Relaxed structures: Fm-3m SrS(100) on Pnnm FeAs2(101)

2 cells of SrS(100) on 1 of FeAs2(101), with [010] along [010]; the film is strained by −0.9% and −1.2% in the plane and +0.6% along its normal. The learned potential PET-MAD placed the film on the substrate, for up to three pairs of terminations. DFT then relaxed up to 6 Å on each side of the interface, with the rest of the substrate held and the rest of the film rigid, and the same atoms of each slab alone.

The interface (36 As, 18 Fe, 12 S and 12 Sr atoms), relaxed in r2SCAN+rVV10:
78
Lattice="5.9521 0 0 0 5.9724 0 0 0 51.84" pbc="T T F"
As 0.867 1.219 6.642
As 2.109 4.206 6.636
Fe 2.918 2.101 7.067
Fe 0.061 5.087 7.064
As 5.118 2.955 7.213
As 3.812 5.944 7.213
As 2.159 2.828 9.079
As 0.819 5.809 9.08
Fe 2.988 0.652 9.513
Fe 5.941 3.637 9.515
As 5.124 1.507 9.917
As 3.806 4.496 9.918
As 2.158 1.445 11.555
As 0.818 4.431 11.555
Fe 0 2.266 12.003
Fe 2.976 5.252 12.003
As 5.134 0.1 12.452
As 3.794 3.087 12.452
As 2.158 0.072 14.068
As 0.818 3.058 14.068
Fe 0 0.893 14.516
Fe 2.976 3.879 14.516
As 3.794 1.714 14.965
As 5.134 4.7 14.965
As 0.818 1.685 16.581
As 2.158 4.671 16.581
Fe 2.976 2.506 17.029
Fe 0 5.492 17.029
As 3.794 0.341 17.478
As 5.134 3.327 17.478
As 0.818 0.312 19.094
As 2.158 3.298 19.094
Fe 2.976 1.133 19.542
Fe 0 4.119 19.542
As 5.134 1.954 19.991
As 3.794 4.94 19.991
As 2.158 1.925 21.607
As 0.818 4.911 21.607
Fe 0 2.746 22.055
Fe 2.976 5.732 22.055
As 5.134 0.581 22.504
As 3.794 3.567 22.504
As 2.147 0.517 24.135
As 0.829 3.502 24.135
Fe 0.016 1.385 24.558
Fe 2.96 4.372 24.558
As 3.827 2.187 24.981
As 5.102 5.172 24.981
As 0.852 2.002 26.814
As 2.126 4.99 26.815
Fe 3.049 2.873 26.98
Fe 5.879 5.859 26.98
As 3.804 0.753 27.478
As 5.125 3.739 27.477
Sr 0.043 0.248 30.075
Sr 2.94 3.234 30.076
S 3.03 0.26 30.153
S 5.905 3.246 30.155
S 0.021 0.266 33.118
Sr 2.997 0.267 33.132
S 2.963 3.252 33.118
Sr 5.94 3.253 33.132
Sr 0.004 0.265 36.14
S 2.98 0.265 36.14
S 0.004 3.252 36.14
Sr 2.98 3.252 36.14
S 0.004 0.265 39.17
Sr 2.98 0.265 39.17
Sr 0.004 3.252 39.17
S 2.98 3.252 39.17
Sr 0.009 0.268 42.201
S 2.985 0.269 42.184
S 0.008 3.255 42.184
Sr 2.985 3.254 42.201
S 0.008 0.268 45.197
Sr 2.984 0.267 45.153
Sr 0.008 3.253 45.153
S 2.984 3.254 45.197

The strained slab of Fm-3m SrS(100) alone (12 S and 12 Sr atoms), relaxed in r2SCAN+rVV10:
24
Lattice="5.9521 0 0 0 5.9724 0 0 0 28.8" pbc="T T F"
Sr 0.007 0.238 6.904
S 2.982 0.24 6.855
S 0.007 3.225 6.856
Sr 2.983 3.224 6.904
S 0.003 0.239 9.874
Sr 2.982 0.239 9.855
Sr 0.006 3.225 9.856
S 2.982 3.227 9.873
Sr 0.005 0.238 12.888
S 2.981 0.238 12.888
S 0.005 3.224 12.888
Sr 2.981 3.224 12.888
S 0.005 0.238 15.918
Sr 2.981 0.238 15.918
Sr 0.005 3.224 15.918
S 2.981 3.224 15.918
Sr 0.009 0.24 18.949
S 2.985 0.242 18.932
S 0.009 3.228 18.932
Sr 2.985 3.227 18.949
S 0.009 0.24 21.945
Sr 2.984 0.239 21.9
Sr 0.008 3.225 21.9
S 2.985 3.227 21.945
